Relaxed point defects in Cs8HfMo6O24 (C2/m)

Each is one defect in a periodic cell, named by the atoms that it adds and removes. Nearby atoms may have rearranged, and its site needn't be the most stable one. Unless it was free, the lattice is the bulk crystal's, which may come from another functional.

Ba in place of one Cs atom (BaCs15Hf2Mo12O48, charge +1), loosely relaxed in r2SCAN:
78
Lattice="10.4009 0 -0.0156 5.2005 9.739 -0.0078 5.0172 0 15.7854" pbc="T T T"
O 1.982 2.749 0.018
O 7.135 6.85 0.063
O 11.677 9.179 0.697
Cs 1.787 0.018 1.168
Mo 8.718 3.078 1.639
O 9.801 4.47 1.742
Mo 13.769 6.834 1.65
O 4.721 1.257 2.113
O 4.375 5.5 2.164
Mo 10.851 9.525 2.199
O 12.165 6.516 2.27
O 14.471 8.405 2.297
O 7.207 3.535 2.362
O 9.718 8.197 2.428
O 9.373 1.582 2.492
Cs 12.533 3.408 3.045
Cs 7.225 6.45 3.111
O 12.134 9.684 3.515
Hf 9.006 0.038 3.87
O 16.262 9.725 4.167
Cs 5.539 3.356 4.817
Cs 10.669 6.331 4.887
O 3.048 1.429 5.288
O 8.608 1.424 5.348
O 13.907 8.282 5.251
O 8.219 8.362 5.391
Mo 1.995 0.041 5.487
O 10.888 3.267 5.5
O 5.699 6.367 5.591
O 8.327 4.335 5.749
O 13.488 5.394 5.706
Mo 9.306 2.941 6.144
Mo 14.497 6.763 6.119
Cs 11.081 9.738 6.665
O 11.635 0.107 7.028
O 5.967 2.77 7.885
O 9.448 2.761 7.88
Cs 12.91 3.158 7.875
Cs 7.704 6.582 7.879
O 11.243 6.991 7.881
O 14.573 6.994 7.854
O 3.778 0.105 8.731
Cs 14.74 9.735 9.085
Mo 6.112 2.948 9.62
Mo 11.32 6.769 9.617
O 7.091 4.344 10.016
O 12.327 5.399 10.036
O 9.718 6.378 10.165
Mo 13.42 0.04 10.274
O 14.932 3.273 10.252
O 6.811 1.429 10.411
O 17.592 8.364 10.355
O 12.372 1.431 10.474
O 11.915 8.29 10.476
Cs 9.887 3.361 10.941
Cs 15.131 6.333 10.867
O 9.556 9.725 11.576
Hf 6.412 0.038 11.884
O 13.683 9.678 12.232
Cs 8.185 6.442 12.637
Cs 13.285 3.399 12.709
O 6.049 1.578 13.267
O 16.098 8.192 13.317
O 8.218 3.526 13.395
O 11.344 8.399 13.431
O 13.653 6.51 13.518
Mo 14.967 9.523 13.545
O 10.697 1.254 13.641
O 11.036 5.495 13.587
O 16.026 4.473 13.974
Mo 6.702 3.078 14.112
Mo 12.033 6.832 14.099
Cs 13.638 0.006 14.597
O 14.149 9.182 15.053
O 13.426 2.732 15.739
O 18.616 6.833 15.687
Cs 10.216 3.438 15.774
Ba 15.436 6.658 15.761

Ba in place of one Cs atom (BaCs15Hf2Mo12O48, charge -1, atomic moments summing to 1.7 μB), loosely relaxed in r2SCAN:
78
Lattice="10.4009 0 -0.0156 5.2005 9.739 -0.0078 5.0172 0 15.7854" pbc="T T T"
Cs 5.178 3.328 -0.009
O 1.921 2.747 0.068
O 7.069 6.887 0.071
O 11.699 9.188 0.709
Cs 1.806 0.016 1.172
Mo 8.725 3.094 1.62
Mo 13.802 6.818 1.638
O 9.805 4.496 1.76
O 4.41 5.461 2.138
O 4.673 1.246 2.21
O 12.175 6.526 2.238
Mo 10.837 9.512 2.212
O 7.192 3.562 2.313
O 9.677 8.162 2.361
O 14.522 8.367 2.359
O 9.327 1.603 2.521
Cs 12.539 3.418 3.025
Cs 7.2 6.468 3.091
O 12.146 9.688 3.532
Hf 8.993 0.031 3.862
O 11.08 0.043 4.184
Cs 5.561 3.337 4.76
Cs 10.664 6.342 4.821
O 3.084 1.461 5.316
O 13.957 8.279 5.286
O 8.618 1.42 5.384
O 8.21 8.386 5.398
Mo 2 0.084 5.497
O 10.901 3.261 5.492
O 5.7 6.313 5.598
O 13.454 5.403 5.723
O 8.326 4.332 5.753
Mo 14.506 6.748 6.142
Mo 9.32 2.941 6.155
Cs 5.877 0.002 6.654
O 11.622 0.164 7.036
O 11.193 6.993 7.847
O 5.962 2.781 7.885
O 9.47 2.789 7.902
Cs 12.913 3.184 7.877
Cs 7.704 6.597 7.877
O 14.616 6.99 7.884
O 3.791 0.017 8.717
Cs 9.538 0.016 9.097
Mo 6.116 2.988 9.622
Mo 11.3 6.802 9.594
O 7.12 4.372 10.011
O 12.319 5.428 10.007
O 14.935 3.348 10.246
O 9.711 6.423 10.203
Mo 13.412 0.018 10.258
O 12.391 1.444 10.404
O 6.781 1.473 10.426
O 11.921 8.337 10.405
O 17.544 8.365 10.384
Cs 15.081 6.374 10.941
Cs 9.921 3.381 10.986
O 4.338 0.001 11.57
Hf 6.416 0.033 11.897
O 13.678 9.701 12.216
Cs 13.325 3.362 12.736
Cs 8.142 6.395 12.67
O 6.047 1.527 13.302
O 11.342 8.308 13.33
O 8.223 3.461 13.391
O 16.072 8.154 13.381
O 10.813 1.259 13.514
Mo 14.99 9.564 13.527
O 10.991 5.408 13.59
O 13.636 6.387 13.587
O 16.048 4.487 13.964
Mo 6.695 3.054 14.135
Mo 11.99 6.76 14.101
Cs 18.825 9.703 14.587
O 14.143 9.31 15.044
O 13.458 2.711 15.714
O 18.684 6.825 15.66
Ba 15.434 6.696 15.75

Ba in place of one Cs atom (BaCs15Hf2Mo12O48, charge -3), loosely relaxed in r2SCAN:
78
Lattice="10.4009 0 -0.0156 5.2005 9.739 -0.0078 5.0172 0 15.7854" pbc="T T T"
Cs 5.165 3.284 -0.005
O 1.899 2.734 0.105
O 7.125 6.895 0.064
O 11.714 9.149 0.749
Cs 1.8 0.006 1.161
Mo 8.727 3.109 1.605
Mo 13.792 6.82 1.637
O 9.802 4.52 1.774
O 4.431 5.468 2.12
Mo 10.813 9.496 2.238
O 4.633 1.234 2.279
O 7.178 3.571 2.295
O 12.165 6.532 2.253
O 9.623 8.142 2.317
O 14.53 8.355 2.394
O 9.299 1.622 2.529
Cs 12.539 3.413 3.033
Cs 7.176 6.475 3.095
O 12.15 9.714 3.543
Hf 8.985 0.041 3.867
O 11.09 0.08 4.191
Cs 5.591 3.324 4.758
Cs 10.653 6.356 4.806
O 3.115 1.5 5.348
O 13.995 8.293 5.306
O 8.606 1.444 5.393
O 8.223 8.422 5.401
Mo 2.006 0.126 5.509
O 10.906 3.26 5.489
O 5.696 6.283 5.614
O 13.419 5.427 5.731
O 8.318 4.351 5.786
Mo 9.325 2.954 6.173
Mo 14.503 6.751 6.168
Cs 5.871 0.001 6.647
O 11.605 0.214 7.044
O 11.177 7.012 7.832
O 5.947 2.763 7.878
O 9.49 2.813 7.93
Cs 12.909 3.208 7.886
Cs 7.7 6.63 7.883
O 14.654 7.013 7.916
O 9.009 9.737 8.709
Cs 9.538 0.046 9.103
Mo 6.111 3.022 9.618
Mo 11.282 6.822 9.589
O 7.137 4.399 10.013
O 12.315 5.441 9.989
Mo 13.397 0.023 10.25
O 14.922 3.425 10.224
O 9.701 6.434 10.23
O 12.379 1.468 10.367
O 11.906 8.361 10.393
O 17.495 8.385 10.394
O 6.734 1.51 10.463
Cs 9.926 3.396 11.011
Cs 15.058 6.405 10.951
O 4.311 0.026 11.576
Hf 6.399 0.038 11.909
O 13.666 9.724 12.213
Cs 13.357 3.333 12.722
Cs 8.121 6.392 12.682
O 6.037 1.507 13.342
O 11.345 8.275 13.304
O 10.854 1.272 13.448
O 8.204 3.45 13.383
O 16.066 8.151 13.415
Mo 14.994 9.591 13.515
O 10.968 5.375 13.566
O 13.634 6.314 13.568
O 16.044 4.496 14.002
Mo 11.988 6.722 14.089
Mo 6.682 3.047 14.161
Cs 18.792 9.684 14.597
O 14.131 9.36 15.036
O 18.671 6.806 15.649
O 13.459 2.701 15.695
Ba 15.393 6.726 15.753

Ba in place of one Cs atom (BaCs15Hf2Mo12O48, charge -2, atomic moments summing to 2.5 μB), loosely relaxed in r2SCAN:
78
Lattice="10.4009 0 -0.0156 5.2005 9.739 -0.0078 5.0172 0 15.7854" pbc="T T T"
O 1.881 2.724 0.042
Cs 5.188 3.243 0.001
Ba 10.462 6.841 -0.008
O 6.978 6.849 0.056
O 11.709 9.153 0.811
Cs 7.054 9.706 1.129
Mo 8.777 3.085 1.618
Mo 13.816 6.781 1.677
O 9.826 4.496 1.77
O 4.442 5.426 2.156
O 7.225 3.507 2.295
O 12.21 6.441 2.305
O 9.579 8.158 2.26
Mo 10.749 9.555 2.282
O 4.548 1.297 2.397
O 14.534 8.341 2.395
O 9.457 1.621 2.507
Cs 12.514 3.343 3.021
Cs 7.211 6.462 3.072
O 7.022 0.128 3.514
Hf 8.97 0.055 3.831
O 11.12 0.041 4.201
Cs 5.551 3.325 4.704
Cs 10.65 6.383 4.776
O 13.913 8.307 5.291
O 8.686 1.445 5.399
O 3.072 1.45 5.386
O 8.22 8.366 5.44
Mo 2.004 0.061 5.525
O 10.921 3.32 5.54
O 5.687 6.37 5.58
O 13.449 5.431 5.741
O 8.324 4.348 5.759
Mo 14.493 6.785 6.137
Mo 9.334 2.97 6.175
Cs 5.905 0.028 6.607
O 11.603 0.123 7.057
O 5.93 2.818 7.847
O 9.46 2.799 7.925
Cs 12.911 3.188 7.877
Cs 7.709 6.559 7.873
O 11.235 7.02 7.854
O 14.608 7.01 7.881
O 3.817 0.027 8.705
Cs 9.531 0.005 9.143
Mo 6.082 2.991 9.592
Mo 11.333 6.798 9.597
O 7.104 4.359 10.008
O 12.357 5.43 10
Mo 13.414 0.005 10.236
O 14.903 3.352 10.223
O 9.733 6.406 10.17
O 17.566 8.332 10.321
O 12.374 1.418 10.369
O 6.72 1.456 10.362
O 11.945 8.313 10.43
Cs 9.884 3.316 11.035
Cs 15.129 6.375 10.999
O 9.502 9.724 11.548
Hf 6.461 0.057 11.906
O 8.413 0.131 12.222
Cs 13.299 3.306 12.738
Cs 8.184 6.428 12.678
O 5.959 1.588 13.248
O 11.331 8.318 13.314
O 10.836 1.297 13.412
O 8.201 3.462 13.429
O 16.24 8.172 13.463
Mo 15.058 9.545 13.465
O 10.965 5.439 13.573
O 13.617 6.353 13.574
O 16.019 4.489 13.936
Mo 6.649 3.066 14.12
Mo 11.99 6.772 14.085
Cs 18.779 9.676 14.642
O 14.066 9.098 14.891
O 13.531 2.712 15.706
O 18.665 6.79 15.698

Ba in place of one Cs atom (BaCs15Hf2Mo12O48, atomic moments summing to 0.9 μB), loosely relaxed in r2SCAN:
78
Lattice="10.4009 0 -0.0156 5.2005 9.739 -0.0078 5.0172 0 15.7854" pbc="T T T"
O 1.97 2.755 0.028
O 7.108 6.84 0.063
O 11.684 9.165 0.703
Cs 1.803 0.015 1.164
Mo 8.721 3.091 1.636
Mo 13.769 6.817 1.642
O 9.818 4.472 1.794
O 4.694 1.253 2.122
O 4.377 5.471 2.144
Mo 10.835 9.518 2.2
O 7.194 3.56 2.33
O 12.159 6.506 2.261
O 14.482 8.376 2.32
O 9.684 8.186 2.407
O 9.318 1.574 2.499
Cs 12.536 3.407 3.038
Cs 7.203 6.461 3.098
O 12.122 9.681 3.526
Hf 8.984 0.02 3.861
O 16.256 9.726 4.168
Cs 5.545 3.347 4.781
Cs 10.657 6.321 4.851
O 3.06 1.421 5.276
O 13.907 8.26 5.262
O 8.61 1.407 5.364
O 8.201 8.353 5.403
Mo 1.985 0.045 5.486
O 10.892 3.249 5.501
O 5.689 6.335 5.593
O 8.324 4.319 5.747
O 13.467 5.376 5.716
Mo 9.309 2.925 6.149
Mo 14.488 6.742 6.13
Cs 11.062 9.734 6.638
O 11.619 0.136 7.028
O 5.965 2.771 7.872
O 9.449 2.761 7.891
Cs 12.908 3.144 7.87
Cs 7.7 6.569 7.873
O 11.238 6.998 7.869
O 14.583 6.982 7.868
O 3.791 0.132 8.728
Cs 14.741 9.733 9.089
Mo 6.109 2.951 9.61
Mo 11.323 6.77 9.607
O 7.092 4.345 10.01
O 12.339 5.4 10.019
O 14.928 3.284 10.24
O 9.723 6.368 10.162
Mo 13.421 0.048 10.268
O 17.594 8.364 10.338
O 6.8 1.433 10.401
O 12.361 1.435 10.474
O 11.913 8.29 10.467
Cs 15.135 6.34 10.895
Cs 9.888 3.358 10.96
O 9.552 9.736 11.572
Hf 6.421 0.038 11.892
O 13.68 9.698 12.226
Cs 8.191 6.455 12.644
Cs 13.294 3.4 12.716
O 6.063 1.582 13.264
O 16.11 8.179 13.334
O 8.219 3.539 13.393
O 11.342 8.386 13.414
O 13.652 6.473 13.528
Mo 14.974 9.527 13.546
O 10.732 1.252 13.634
O 11.029 5.482 13.557
O 16.027 4.489 13.967
Mo 6.703 3.088 14.117
Mo 12.026 6.816 14.096
Cs 13.613 0.003 14.602
O 14.129 9.174 15.044
O 13.465 2.756 15.721
O 18.618 6.817 15.672
Cs 10.224 3.43 15.766
Ba 15.44 6.67 15.75
